Relaxed point defects in Cu2InGaS4 (I-4)

Each is one defect in a periodic cell, named by the atoms that it adds and removes. Nearby atoms may have rearranged, and its site needn't be the most stable one. Unless it was free, the lattice is the bulk crystal's, which may come from another functional.

S in place of one Cu atom (Cu11Ga6In6S25, charge +1), loosely relaxed in r2SCAN:
48
Lattice="2.7081 -8.1242 -5.4199 2.7081 8.1242 -5.4199 8.1242 -2.7081 5.4199" pbc="T T T"
S 4.776 2.217 -8.302
Cu 5.411 -2.72 -8.14
S 6.842 -1.434 -6.867
S 4.002 -3.987 -6.824
S 3.754 1.287 -6.756
In 5.446 -5.401 -5.38
Cu 2.73 -2.687 -5.426
Cu 8.098 -2.709 -5.443
In 10.837 -0.033 -5.402
In 5.549 -0.011 -5.343
S 4.117 -7.055 -4.101
S 6.875 -3.963 -3.979
S 12.242 -3.997 -4.001
S 4.037 -1.412 -4.005
S 9.363 -1.447 -4.005
S 6.887 1.523 -4.008
S 4.027 4.019 -4.016
Ga 10.683 -2.855 -2.789
Ga 5.499 -8.185 -2.691
Cu 8.083 -5.456 -2.707
Ga 5.492 -2.65 -2.676
Cu 2.773 0.026 -2.726
Cu 8.151 0.067 -2.745
Ga 5.418 2.741 -2.706
S 9.598 -9.549 -1.392
S 6.684 -6.729 -1.403
S 9.485 -4.197 -1.391
S 4.279 -4.048 -1.426
S 1.338 -1.264 -1.442
S 6.76 -1.194 -1.438
S 4.172 1.308 -1.417
S 9.578 1.323 -1.439
S 6.693 4.151 -1.414
Cu 5.48 -5.352 -0.018
In 2.797 -2.709 -0.036
In 8.117 -2.656 0.02
Cu 5.44 0.004 -0.013
In 8.091 2.685 0.003
Cu 10.843 5.329 -0.044
Cu 10.794 0.085 0.05
S 9.436 -6.498 1.35
S 6.685 -4.08 1.441
S 4.206 -1.281 1.422
S 9.582 -1.25 1.442
S 6.697 1.254 1.448
Ga 8.139 0.009 2.733
Ga 8.085 -5.294 2.762
Cu 5.434 -2.678 2.751

S in place of one Ga atom (Cu12Ga5In6S25, charge +1), loosely relaxed in r2SCAN:
48
Lattice="2.7081 -8.1242 -5.4199 2.7081 8.1242 -5.4199 8.1242 -2.7081 5.4199" pbc="T T T"
Cu 5.35 -2.639 -8.13
Cu 5.421 2.701 -8.12
S 6.853 -1.426 -6.853
S 3.957 -3.996 -6.849
S 3.988 1.438 -6.819
In 5.385 -5.382 -5.392
Cu 2.713 -2.709 -5.413
Cu 8.151 -2.735 -5.43
In 5.445 0.006 -5.408
Cu 2.711 2.763 -5.422
In 5.393 5.403 -5.41
S 3.976 -6.857 -3.999
S 6.844 -3.973 -3.984
S 12.246 -3.945 -4.021
S 9.431 -1.476 -4.011
S 4.009 -1.445 -3.999
S 7.026 1.351 -4.031
S 3.828 4.074 -4.006
Ga 5.407 -8.118 -2.713
Cu 8.134 -5.414 -2.719
Ga 5.417 -2.708 -2.691
Ga 10.849 -2.709 -2.686
Cu 8.161 -0.071 -2.716
Cu 2.72 -0.007 -2.708
S 5.35 2.598 -2.746
Cu 8.115 5.402 -2.691
S 9.556 -9.553 -1.43
S 6.702 -6.699 -1.441
S 4.141 -4.14 -1.413
S 9.571 -4.144 -1.429
S 1.274 -1.271 -1.422
S 6.699 -1.292 -1.41
S 4.103 1.215 -1.388
S 9.559 1.287 -1.447
S 6.714 4.195 -1.402
In 8.132 -8.116 0.006
Cu 5.438 -5.439 -0.018
In 8.147 -2.721 0.004
Cu 5.391 -0.016 -0.003
In 8.124 2.701 -0.002
S 9.56 -6.684 1.43
S 6.712 -4.151 1.419
S 4.121 -1.276 1.425
S 9.553 -1.262 1.424
S 6.688 1.264 1.409
Ga 8.139 -5.41 2.707
Ga 8.11 -0.006 2.7
Cu 8.125 -2.695 5.404

S in place of one In atom (Cu12Ga6In5S25, charge +1), loosely relaxed in r2SCAN:
48
Lattice="2.7081 -8.1242 -5.4199 2.7081 8.1242 -5.4199 8.1242 -2.7081 5.4199" pbc="T T T"
Cu 5.47 -2.685 -8.086
Cu 5.381 2.668 -8.062
S 3.985 -3.983 -6.836
S 6.892 -1.453 -6.829
S 3.993 1.423 -6.788
S 5.308 -0.114 -5.487
In 5.412 -5.423 -5.412
Cu 2.74 -2.696 -5.367
Cu 8.141 -2.716 -5.443
Cu 8.074 2.665 -5.385
S 3.984 -6.865 -3.983
S 6.853 -3.979 -3.997
S 12.282 -3.984 -3.993
S 3.981 -1.393 -4.014
S 9.433 -1.446 -3.982
S 6.835 1.413 -4.018
S 3.985 3.983 -4.008
Cu 8.088 0.048 -2.767
Ga 5.43 -8.113 -2.703
Cu 8.133 -5.413 -2.699
Ga 5.453 -2.694 -2.712
Ga 10.849 -2.734 -2.698
Cu 2.719 -0.006 -2.744
Ga 5.401 2.685 -2.733
S 1.279 -1.281 -1.45
S 9.549 1.279 -1.452
S 6.689 4.122 -1.457
S 9.574 -9.556 -1.435
S 6.699 -6.695 -1.413
S 4.157 -4.112 -1.438
S 9.567 -4.145 -1.408
S 6.69 -1.263 -1.425
S 4.14 1.277 -1.429
In 8.14 -8.137 -0.004
In 2.717 -2.693 0.003
In 8.109 -2.712 -0.004
Cu 0.017 -0.006 -0.005
Cu 5.412 -0.001 -0.001
Cu 10.827 0.009 -0.041
In 8.118 2.713 0.006
S 9.572 -6.705 1.448
S 6.684 -4.165 1.414
S 4.144 -1.266 1.436
S 9.535 -1.258 1.41
S 6.689 1.274 1.423
Ga 8.125 -5.417 2.698
Cu 5.431 -2.709 2.706
Ga 8.121 0.014 2.709

Cu in place of one S atom (Cu13Ga6In6S23, charge +1), relaxed in r2SCAN:
48
Lattice="2.7081 -8.1242 -5.4199 2.7081 8.1242 -5.4199 8.1242 -2.7081 5.4199" pbc="T T T"
Cu 5.476 -2.776 -8.05
Cu 5.253 2.997 -7.986
S 4.095 1.405 -6.917
S 4.035 -4.05 -6.794
S 6.912 -1.43 -6.831
Cu 2.762 -2.68 -5.499
Cu 2.796 2.714 -5.477
Cu 8.104 -2.817 -5.368
In 5.482 -0.021 -5.374
In 10.799 0.005 -5.446
Cu 8.125 2.686 -5.415
In 5.43 5.436 -5.384
In 5.13 -5.684 -5.145
S 6.742 -4.04 -4.021
S 12.378 -3.933 -3.958
S 9.399 -1.451 -4.016
S 3.989 -1.427 -4.009
S 6.835 1.472 -3.956
S 4.012 3.971 -3.995
Cu 3.448 -7.15 -3.744
Cu 8.141 -5.379 -2.758
Ga 5.438 -8.088 -2.732
Ga 5.439 -2.681 -2.728
Ga 10.837 -2.688 -2.735
Cu 8.143 0.016 -2.727
Cu 2.778 0.067 -2.718
Ga 5.381 2.709 -2.629
S 9.562 -9.478 -1.494
S 6.702 -6.655 -1.452
S 9.591 -4.116 -1.467
S 1.325 -1.279 -1.484
S 9.619 1.278 -1.468
S 4.173 -4.102 -1.41
S 6.7 -1.255 -1.443
S 6.729 4.15 -1.419
S 4.09 1.323 -1.334
Cu 10.59 5.222 -0.29
In 8.154 -2.675 -0.036
Cu 5.437 0.035 -0.014
In 8.202 2.718 -0.03
S 9.552 -6.635 1.333
S 6.707 -4.121 1.383
S 9.609 -1.251 1.372
S 4.174 -1.235 1.415
S 6.756 1.311 1.395
Ga 8.126 -5.389 2.662
Cu 5.43 -2.701 2.677
Ga 8.206 0.055 2.655

Cu in place of one S atom (Cu13Ga6In6S23, charge -1), loosely relaxed in r2SCAN:
48
Lattice="2.7081 -8.1242 -5.4199 2.7081 8.1242 -5.4199 8.1242 -2.7081 5.4199" pbc="T T T"
Cu 6.064 0.851 -9.228
Cu 5.591 -2.668 -8.043
Ga 7.874 0.083 -8.009
Cu 5.279 2.932 -7.957
S 4.015 -3.919 -6.963
S 4.074 1.434 -6.78
S 6.985 -1.6 -6.578
Cu 2.758 -2.72 -5.487
In 10.813 -0.033 -5.451
In 5.51 -0.08 -5.373
Cu 8.15 2.671 -5.413
Cu 2.773 2.758 -5.419
In 4.832 -5.749 -5.272
Cu 8.169 -2.984 -5.236
S 6.679 -4.185 -4.015
S 3.987 -1.462 -3.995
S 9.454 -1.504 -3.974
S 6.851 1.455 -3.962
S 4.053 4.01 -3.991
S 12.604 -3.726 -3.908
Ga 5.457 -2.764 -2.761
Cu 8.14 -5.427 -2.738
Ga 10.924 -2.663 -2.672
Cu 8.161 -0.006 -2.724
Cu 2.785 0.072 -2.743
Ga 5.411 2.701 -2.626
S 9.48 -9.451 -1.639
S 9.603 -4.12 -1.478
S 1.325 -1.29 -1.514
S 6.679 -1.281 -1.459
S 9.626 1.29 -1.463
S 6.732 -6.696 -1.4
S 4.168 -4.112 -1.383
S 4.086 1.357 -1.377
S 6.762 4.152 -1.431
In 8.153 -2.68 -0.052
In 2.768 -2.631 0.048
Cu 5.422 0.064 -0.04
In 8.335 2.861 0.015
S 6.767 1.376 1.303
S 9.573 -6.686 1.355
S 6.724 -4.124 1.379
S 9.577 -1.238 1.373
S 4.095 -1.127 1.426
Ga 8.148 -5.412 2.642
Cu 5.319 -2.682 2.565
Ga 8.161 0.127 2.61
Cu 7.898 -2.794 4.979

Cu in place of one S atom (Cu13Ga6In6S23, charge -3), loosely relaxed in r2SCAN:
48
Lattice="2.7081 -8.1242 -5.4199 2.7081 8.1242 -5.4199 8.1242 -2.7081 5.4199" pbc="T T T"
S 5.003 -0.74 -9.343
Cu 5.607 -2.623 -8.108
Ga 7.984 0.253 -7.89
Cu 5.194 2.917 -7.746
S 3.999 -3.912 -7.037
S 3.895 1.32 -6.854
S 7.002 -1.534 -6.602
In 5.444 -0.034 -5.489
In 4.896 -5.788 -5.411
In 10.904 -0.108 -5.35
Cu 8.16 2.69 -5.363
Cu 8.145 -2.94 -5.249
S 4.012 -1.498 -4.052
S 3.99 3.96 -4.059
S 6.696 -4.207 -4.032
S 6.829 1.415 -3.997
S 9.453 -1.51 -3.938
Cu 3.566 -7.045 -3.698
Ga 10.973 -3.059 -3.045
Ga 5.447 -2.802 -2.793
Cu 2.781 0.044 -2.846
Cu 7.989 5.449 -2.808
Cu 8.146 -5.481 -2.738
Cu 8.191 0.04 -2.676
Ga 5.393 2.702 -2.708
Ga 10.782 2.694 -2.686
S 1.374 -1.298 -1.578
S 9.58 -4.177 -1.459
S 6.685 -1.335 -1.495
S 4.1 1.306 -1.47
S 6.655 4.129 -1.5
S 4.168 -4.097 -1.332
S 9.469 1.436 -1.339
S 6.857 -6.685 -1.231
Cu 10.854 -5.503 -0.055
In 8.165 -2.728 -0.066
Cu 5.317 -0.105 -0.131
Cu 10.812 0.032 -0.118
In 2.699 -2.612 0.068
In 8.07 3.092 0.413
S 9.533 -1.234 1.349
S 6.578 1.17 1.29
S 6.714 -4.097 1.431
S 9.581 -6.704 1.468
S 4.021 -1.141 1.456
Ga 8.076 0.11 2.581
S 6.793 -1.381 3.816
Cu 8.339 -2.46 4.981

Cu in place of one Ga atom (Cu13Ga5In6S24, charge -2), loosely relaxed in r2SCAN:
48
Lattice="2.7081 -8.1242 -5.4199 2.7081 8.1242 -5.4199 8.1242 -2.7081 5.4199" pbc="T T T"
Cu 5.439 -2.724 -8.159
Ga 8.119 -0.029 -8.136
Cu 5.413 2.707 -8.113
S 4.001 -3.994 -6.825
S 6.843 -1.43 -6.843
S 3.974 1.425 -6.82
In 5.483 -5.493 -5.469
Cu 2.712 -2.717 -5.42
Cu 8.141 -2.715 -5.429
In 10.824 -0.017 -5.42
In 5.494 0.058 -5.364
Cu 2.704 2.747 -5.411
Cu 8.119 2.671 -5.422
In 5.339 5.357 -5.354
Cu 2.716 8.113 -5.421
S 3.99 -6.855 -3.985
S 6.829 -3.973 -4
S 12.26 -3.981 -3.989
S 3.993 -1.431 -4.017
S 9.416 -1.445 -3.978
S 6.859 1.456 -3.984
S 3.974 3.951 -3.978
Cu 8.137 -5.415 -2.731
Ga 5.393 -2.709 -2.717
Ga 10.862 -2.703 -2.706
Cu 2.718 0.005 -2.678
Cu 8.109 0.011 -2.749
Cu 5.421 2.704 -2.701
Ga 10.805 2.703 -2.698
Cu 8.116 5.408 -2.666
S 9.584 -9.533 -1.431
S 6.704 -6.712 -1.449
S 4.138 -4.124 -1.414
S 9.567 -4.132 -1.43
S 1.267 -1.297 -1.44
S 6.687 -1.292 -1.432
S 4.164 1.259 -1.448
S 9.532 1.287 -1.428
S 6.669 4.151 -1.437
In 8.067 2.78 -0.056
In 8.117 -2.706 0.005
Cu 5.383 -0.006 -0.013
S 9.537 -6.688 1.425
S 6.688 -4.15 1.414
S 4.129 -1.289 1.424
S 9.552 -1.273 1.419
S 6.714 1.256 1.404
Ga 8.151 0.028 2.707

Cu in place of one Ga atom (Cu13Ga5In6S24, charge -1, atomic moments summing to 0.9 μB), relaxed in r2SCAN:
48
Lattice="2.7081 -8.1242 -5.4199 2.7081 8.1242 -5.4199 8.1242 -2.7081 5.4199" pbc="T T T"
Cu 5.443 -2.74 -8.166
Ga 8.114 -0.02 -8.136
Cu 5.414 2.711 -8.116
S 4.001 -3.997 -6.827
S 6.842 -1.435 -6.84
S 3.976 1.425 -6.828
In 5.466 -5.488 -5.445
Cu 2.714 -2.716 -5.423
Cu 8.144 -2.714 -5.435
In 5.465 0.047 -5.369
Cu 8.124 2.671 -5.432
In 5.361 5.364 -5.372
Cu 2.712 8.113 -5.423
S 3.98 -6.859 -3.983
S 6.831 -3.973 -4
S 12.268 -3.984 -3.983
S 3.984 -1.434 -4.01
S 9.411 -1.441 -3.99
S 6.851 1.483 -3.995
S 3.981 3.926 -3.987
Cu 8.103 0.024 -2.757
Cu 8.135 -5.414 -2.731
Ga 5.397 -2.705 -2.718
Ga 10.854 -2.708 -2.697
Cu 2.72 0.01 -2.672
Cu 5.425 2.708 -2.685
Ga 10.818 2.708 -2.704
Cu 8.123 5.402 -2.68
S 9.581 -9.541 -1.432
S 6.699 -6.708 -1.447
S 4.146 -4.128 -1.42
S 9.563 -4.136 -1.43
S 1.269 -1.3 -1.43
S 6.683 -1.28 -1.435
S 4.15 1.265 -1.432
S 9.534 1.285 -1.429
S 6.688 4.152 -1.427
In 8.128 -8.131 -0.009
In 8.119 -2.703 0
Cu 5.383 -0.006 -0.009
Cu 10.828 0.036 -0.002
In 8.077 2.763 -0.028
S 9.544 -6.686 1.426
S 6.695 -4.149 1.413
S 4.121 -1.288 1.43
S 9.551 -1.276 1.421
S 6.709 1.255 1.411
Ga 8.146 0.019 2.71

Cu in place of one In atom (Cu13Ga6In5S24, charge -2), relaxed in r2SCAN:
48
Lattice="2.7081 -8.1242 -5.4199 2.7081 8.1242 -5.4199 8.1242 -2.7081 5.4199" pbc="T T T"
Cu 5.473 -2.671 -8.08
Ga 8.048 -0.056 -8.051
Cu 5.385 2.668 -8.081
S 3.985 -3.991 -6.836
S 6.763 -1.335 -6.743
S 4.079 1.338 -6.745
Cu 8.086 -2.682 -5.467
Cu 2.747 2.665 -5.46
In 5.442 -5.422 -5.412
Cu 2.757 -2.671 -5.375
Cu 5.42 0.003 -5.419
In 10.804 0.004 -5.394
Cu 8.069 2.663 -5.401
In 5.417 5.387 -5.411
Cu 2.711 8.115 -5.417
S 4.086 -1.344 -4.098
S 6.75 1.344 -4.097
S 3.997 -6.855 -3.996
S 6.843 -3.965 -3.989
S 12.262 -3.983 -3.983
S 9.412 -1.467 -3.986
S 3.984 3.965 -3.985
Ga 5.353 -2.636 -2.781
Cu 2.75 -0.046 -2.763
Cu 8.088 0.033 -2.769
Ga 5.474 2.634 -2.787
Cu 8.128 -5.413 -2.711
Ga 10.833 2.702 -2.708
Cu 8.117 5.409 -2.713
Ga 10.905 -2.641 -2.635
S 9.555 -9.542 -1.422
S 6.687 -6.703 -1.433
S 4.155 -4.119 -1.442
S 9.579 -4.139 -1.428
S 1.283 -1.287 -1.432
S 6.694 -1.288 -1.432
S 4.146 1.276 -1.437
S 9.56 1.273 -1.434
S 6.672 4.12 -1.436
In 8.125 -2.721 -0.016
Cu 5.411 -0.014 -0.004
In 8.133 2.728 -0.008
S 9.559 -6.683 1.427
S 6.691 -4.167 1.413
S 4.111 -1.263 1.435
S 9.549 -1.275 1.421
S 6.71 1.26 1.416
Ga 8.142 0 2.716

Cu in place of one In atom (Cu13Ga6In5S24, charge -1, atomic moments summing to 0.9 μB), relaxed in r2SCAN:
48
Lattice="2.7081 -8.1242 -5.4199 2.7081 8.1242 -5.4199 8.1242 -2.7081 5.4199" pbc="T T T"
Cu 5.478 -2.67 -8.077
Ga 8.056 -0.025 -8.07
Cu 5.385 2.674 -8.084
S 3.986 -3.99 -6.836
S 4.093 1.329 -6.761
S 6.747 -1.321 -6.747
Cu 8.073 -2.673 -5.473
Cu 2.768 2.661 -5.468
In 5.437 -5.42 -5.41
Cu 2.759 -2.671 -5.374
Cu 5.416 0.011 -5.411
In 10.818 0.004 -5.411
Cu 8.076 2.667 -5.403
In 5.418 5.398 -5.412
S 4.084 -1.353 -4.094
S 6.763 1.352 -4.088
S 3.986 -6.851 -3.999
S 6.839 -3.962 -3.99
S 12.267 -3.987 -3.993
S 9.42 -1.461 -3.987
S 3.981 3.968 -3.979
Ga 5.362 -2.641 -2.763
Cu 2.751 -0.043 -2.758
Cu 8.093 0.027 -2.761
Ga 5.461 2.631 -2.773
Cu 8.128 -5.413 -2.715
Cu 8.117 5.404 -2.711
Ga 10.895 -2.671 -2.649
S 9.561 -9.547 -1.432
S 6.684 -6.697 -1.429
S 4.151 -4.118 -1.435
S 9.575 -4.142 -1.429
S 1.282 -1.29 -1.435
S 6.687 -1.282 -1.424
S 4.145 1.271 -1.432
S 9.566 1.261 -1.433
S 6.662 4.127 -1.432
In 8.116 -2.727 -0.015
Cu 0.004 -0.007 -0.005
Cu 5.404 -0.018 0.007
In 8.126 2.719 -0.003
S 9.566 -6.69 1.424
S 6.689 -4.17 1.421
S 9.552 -1.278 1.412
S 6.705 1.259 1.417
S 4.103 -1.265 1.451
Ga 8.134 -5.425 2.705
Ga 8.142 0.002 2.713

Ga in place of one S atom (Cu12Ga7In6S23, charge +1), relaxed in r2SCAN:
48
Lattice="2.7081 -8.1242 -5.4199 2.7081 8.1242 -5.4199 8.1242 -2.7081 5.4199" pbc="T T T"
Cu 5.528 -2.661 -8.145
Ga 8.006 -0.122 -7.957
Cu 5.185 2.923 -7.929
S 3.961 -3.872 -7.002
S 4.05 1.366 -6.815
S 6.9 -1.62 -6.637
In 5.167 -5.414 -5.488
Cu 2.736 -2.702 -5.473
In 10.796 0.001 -5.413
Cu 2.781 2.724 -5.436
Cu 8.208 -2.902 -5.278
In 5.493 -0.074 -5.333
S 6.768 -4.097 -3.993
S 12.375 -3.912 -3.995
S 3.968 -1.465 -3.989
S 9.425 -1.471 -3.971
S 6.87 1.449 -3.972
S 4.042 3.992 -4.006
Ga 3.722 -6.932 -3.86
Cu 8.125 -5.433 -2.705
Ga 5.436 -2.735 -2.746
Ga 10.853 -2.711 -2.703
Cu 8.141 -0.004 -2.703
Cu 2.77 0.053 -2.728
Ga 5.434 2.713 -2.678
S 9.54 -9.45 -1.523
S 9.56 -4.134 -1.462
S 9.63 1.279 -1.456
S 6.685 -6.723 -1.431
S 4.154 -4.151 -1.42
S 6.662 -1.278 -1.446
S 1.321 -1.241 -1.445
S 4.123 1.339 -1.41
S 6.76 4.141 -1.428
Cu 10.614 5.329 -0.25
Cu 5.443 -5.447 -0.003
In 2.756 -2.674 0.032
In 8.14 -2.675 -0.043
Cu 5.391 0.013 -0.035
In 8.199 2.706 -0.025
S 6.697 1.312 1.344
S 9.558 -6.642 1.372
S 6.71 -4.123 1.387
S 9.586 -1.252 1.376
S 4.122 -1.199 1.444
Cu 5.411 -2.684 2.645
Ga 8.153 0.078 2.6
Ga 8.133 -5.365 2.69

Ga in place of one S atom (Cu12Ga7In6S23, charge +3), relaxed in r2SCAN:
48
Lattice="2.7081 -8.1242 -5.4199 2.7081 8.1242 -5.4199 8.1242 -2.7081 5.4199" pbc="T T T"
Cu 5.464 -2.747 -8.104
Ga 8.23 -0.162 -7.989
Cu 5.183 2.95 -7.946
S 3.953 -3.938 -6.867
S 4.051 1.369 -6.867
S 6.889 -1.529 -6.765
In 5.414 -5.359 -5.502
Cu 2.771 2.707 -5.464
In 10.808 0.023 -5.396
In 5.41 5.423 -5.393
Cu 8.162 -2.851 -5.323
In 5.477 -0.039 -5.335
S 6.798 -4.022 -3.955
S 12.335 -3.974 -3.967
S 3.968 -1.441 -4.002
S 9.404 -1.448 -3.994
S 6.882 1.451 -3.986
S 4.009 3.961 -4
Ga 3.52 -6.958 -3.825
Cu 8.149 -5.424 -2.723
Ga 5.394 -2.682 -2.71
Ga 10.814 -2.72 -2.723
Cu 2.752 0.043 -2.731
Cu 8.139 0.006 -2.711
Ga 5.445 2.713 -2.71
S 9.55 -9.469 -1.475
S 9.555 -4.127 -1.451
S 9.616 1.272 -1.465
S 6.69 -6.687 -1.45
S 4.147 -4.139 -1.418
S 6.678 -1.263 -1.449
S 1.308 -1.241 -1.442
S 4.152 1.286 -1.424
S 6.73 4.145 -1.433
Cu 10.585 5.275 -0.217
Cu 10.834 -5.372 -0.05
Cu 5.442 -5.435 -0.009
In 8.137 -2.664 -0.033
Cu 5.428 0.022 -0.026
In 8.169 2.676 -0.043
S 9.555 -6.613 1.374
S 6.699 -4.117 1.38
S 9.597 -1.253 1.383
S 4.183 -1.247 1.397
S 6.718 1.294 1.39
Ga 8.176 0.043 2.629
Ga 8.108 -5.36 2.697
Cu 5.439 -2.704 2.682

Ga in place of one S atom (Cu12Ga7In6S23, charge -1), loosely relaxed in r2SCAN:
48
Lattice="2.7081 -8.1242 -5.4199 2.7081 8.1242 -5.4199 8.1242 -2.7081 5.4199" pbc="T T T"
Cu 5.519 -2.677 -8.099
Cu 5.1 2.893 -7.881
S 4.048 -3.951 -6.909
S 6.956 -1.496 -6.773
S 3.935 1.366 -6.711
Cu 2.794 -2.725 -5.457
Cu 8.2 -2.773 -5.388
In 5.514 -0.085 -5.414
Cu 2.691 2.749 -5.378
In 5.323 -5.617 -5.317
S 6.891 -4.006 -4.009
S 12.258 -4.032 -3.996
S 4.023 -1.459 -3.984
S 9.467 -1.449 -3.981
S 6.896 1.444 -4.029
S 4.036 3.993 -4.017
Ga 3.485 -6.857 -3.931
Ga 5.321 -7.963 -2.758
Ga 5.479 -2.761 -2.765
Cu 8.141 -5.42 -2.706
Ga 10.863 -2.723 -2.697
Cu 2.766 0.021 -2.711
Cu 8.146 -0.006 -2.726
Ga 5.455 2.698 -2.737
S 9.485 -9.486 -1.551
S 4.15 -4.168 -1.462
S 4.224 1.297 -1.48
S 6.736 4.128 -1.455
S 6.771 -6.697 -1.385
S 9.599 -4.152 -1.428
S 6.706 -1.303 -1.448
S 1.274 -1.21 -1.407
S 9.585 1.298 -1.443
Cu 10.509 5.306 -0.202
In 8.175 -8.105 0.035
Cu 5.453 -5.424 -0.039
In 2.751 -2.678 -0.004
In 8.169 -2.693 -0.026
Cu 5.417 -0.023 -0.038
In 8.094 2.667 -0.003
S 9.546 -6.572 1.44
S 6.701 -4.114 1.384
S 9.564 -1.263 1.436
S 4.125 -1.24 1.397
S 6.685 1.244 1.403
Cu 5.374 -2.705 2.618
Ga 8.101 -5.334 2.719
Ga 8.174 0.07 2.71

Ga in place of one S atom (Cu12Ga7In6S23, charge -3), relaxed in r2SCAN:
48
Lattice="2.7081 -8.1242 -5.4199 2.7081 8.1242 -5.4199 8.1242 -2.7081 5.4199" pbc="T T T"
Cu 5.484 -2.679 -8.133
Cu 5.288 2.853 -7.979
S 4.018 -3.957 -6.915
S 6.932 -1.51 -6.797
S 3.897 1.424 -6.736
In 5.491 -0.044 -5.504
Cu 8.184 -2.754 -5.391
Cu 2.776 -2.727 -5.444
In 5.216 -5.632 -5.204
S 6.877 1.443 -4.057
S 6.898 -3.972 -3.978
S 12.247 -4.017 -4.049
S 4.041 -1.435 -4.011
S 9.474 -1.44 -3.999
S 4.045 4.013 -4.044
Ga 3.498 -6.908 -3.878
Ga 5.332 -7.978 -2.881
Ga 5.423 2.686 -2.752
Cu 8.116 -5.424 -2.674
Ga 5.459 -2.752 -2.742
Ga 10.879 -2.711 -2.715
Cu 2.769 0.027 -2.721
Cu 8.148 0.007 -2.748
Cu 8.136 5.365 -2.694
S 9.552 -9.583 -1.476
S 1.274 -1.265 -1.5
S 6.714 -1.275 -1.455
S 4.183 1.325 -1.465
S 9.55 1.322 -1.452
S 6.743 -6.722 -1.374
S 4.121 -4.073 -1.403
S 9.595 -4.13 -1.424
S 6.712 4.096 -1.435
Cu 5.43 -5.409 -0.068
Cu 5.377 -0.032 -0.07
Cu 10.773 5.296 -0.134
In 8.212 -8.106 -0.003
In 8.149 -2.685 -0.019
In 2.77 -2.544 0.032
Cu 10.783 0.077 0.032
In 8.059 2.641 0.063
S 9.556 -6.61 1.441
S 6.674 -4.12 1.36
S 9.54 -1.25 1.44
S 6.631 1.194 1.444
S 4.238 -1.262 1.494
Ga 8.112 -5.367 2.657
Ga 8.132 0.03 2.76

Ga in place of one S atom (Cu12Ga7In6S23, charge +2, atomic moments summing to 0.8 μB), relaxed in r2SCAN:
48
Lattice="2.7081 -8.1242 -5.4199 2.7081 8.1242 -5.4199 8.1242 -2.7081 5.4199" pbc="T T T"
Cu 5.498 -2.701 -8.124
Ga 8.101 -0.15 -7.98
Cu 5.192 2.927 -7.958
S 3.958 -3.903 -6.943
S 4.06 1.37 -6.845
S 6.903 -1.601 -6.683
In 5.249 -5.405 -5.472
Cu 2.78 2.714 -5.457
In 10.803 0.015 -5.411
Cu 8.19 -2.896 -5.288
In 5.489 -0.061 -5.335
S 6.766 -4.058 -3.973
S 12.357 -3.94 -3.982
S 9.419 -1.457 -3.981
S 3.964 -1.45 -3.996
S 6.87 1.454 -3.977
S 4.025 3.977 -4.004
Ga 3.666 -6.958 -3.841
Cu 8.128 -5.425 -2.716
Ga 5.408 -2.701 -2.722
Ga 10.838 -2.712 -2.71
Cu 8.139 0.004 -2.711
Cu 2.766 0.053 -2.727
Ga 5.43 2.712 -2.685
S 9.55 -9.454 -1.498
S 9.558 -4.128 -1.46
S 9.625 1.276 -1.465
S 6.68 -6.709 -1.442
S 4.146 -4.146 -1.423
S 6.666 -1.263 -1.447
S 1.314 -1.238 -1.442
S 4.127 1.32 -1.404
S 6.751 4.146 -1.436
Cu 10.602 5.308 -0.227
Cu 10.849 -5.391 -0.054
Cu 5.437 -5.44 -0.008
In 2.733 -2.684 0.028
In 8.138 -2.664 -0.042
Cu 5.407 0.022 -0.027
In 8.188 2.691 -0.036
S 9.552 -6.625 1.369
S 6.706 -4.12 1.376
S 9.596 -1.252 1.376
S 4.155 -1.227 1.428
S 6.706 1.309 1.369
Ga 8.167 0.063 2.609
Ga 8.121 -5.358 2.691
Cu 5.438 -2.694 2.666

Ga in place of one S atom (Cu12Ga7In6S23, charge -2, atomic moments summing to 0.6 μB), relaxed in r2SCAN:
48
Lattice="2.7081 -8.1242 -5.4199 2.7081 8.1242 -5.4199 8.1242 -2.7081 5.4199" pbc="T T T"
Cu 5.49 -2.67 -8.117
Cu 5.211 2.854 -7.943
S 4.027 -3.954 -6.914
S 6.937 -1.501 -6.786
S 3.917 1.401 -6.722
In 5.496 -0.062 -5.459
Cu 8.192 -2.757 -5.391
Cu 2.783 -2.725 -5.448
In 5.285 -5.614 -5.263
S 6.904 -3.98 -3.988
S 12.234 -4.028 -4.024
S 4.032 -1.448 -3.994
S 9.473 -1.439 -3.988
S 6.888 1.445 -4.046
S 4.038 4.006 -4.025
Ga 3.51 -6.883 -3.922
Ga 5.325 -7.975 -2.819
Ga 5.473 -2.752 -2.75
Cu 8.097 5.388 -2.757
Cu 8.129 -5.422 -2.685
Ga 10.871 -2.712 -2.702
Cu 2.765 0.022 -2.715
Cu 8.149 0.004 -2.737
Ga 5.444 2.693 -2.747
S 9.502 -9.535 -1.522
S 4.208 1.31 -1.479
S 6.762 -6.716 -1.376
S 4.143 -4.115 -1.425
S 9.597 -4.139 -1.425
S 6.715 -1.287 -1.45
S 1.272 -1.241 -1.447
S 9.57 1.307 -1.441
S 6.72 4.112 -1.445
Cu 10.634 5.31 -0.168
Cu 5.45 -5.414 -0.05
Cu 5.397 -0.028 -0.055
In 8.2 -8.105 0.024
In 8.159 -2.691 -0.019
In 2.752 -2.631 0.004
Cu 10.798 0.056 0.046
In 8.073 2.656 0.024
S 9.555 -6.59 1.446
S 6.696 -4.12 1.382
S 4.169 -1.263 1.425
S 9.55 -1.258 1.442
S 6.657 1.223 1.419
Ga 8.111 -5.357 2.694
Ga 8.145 0.049 2.735
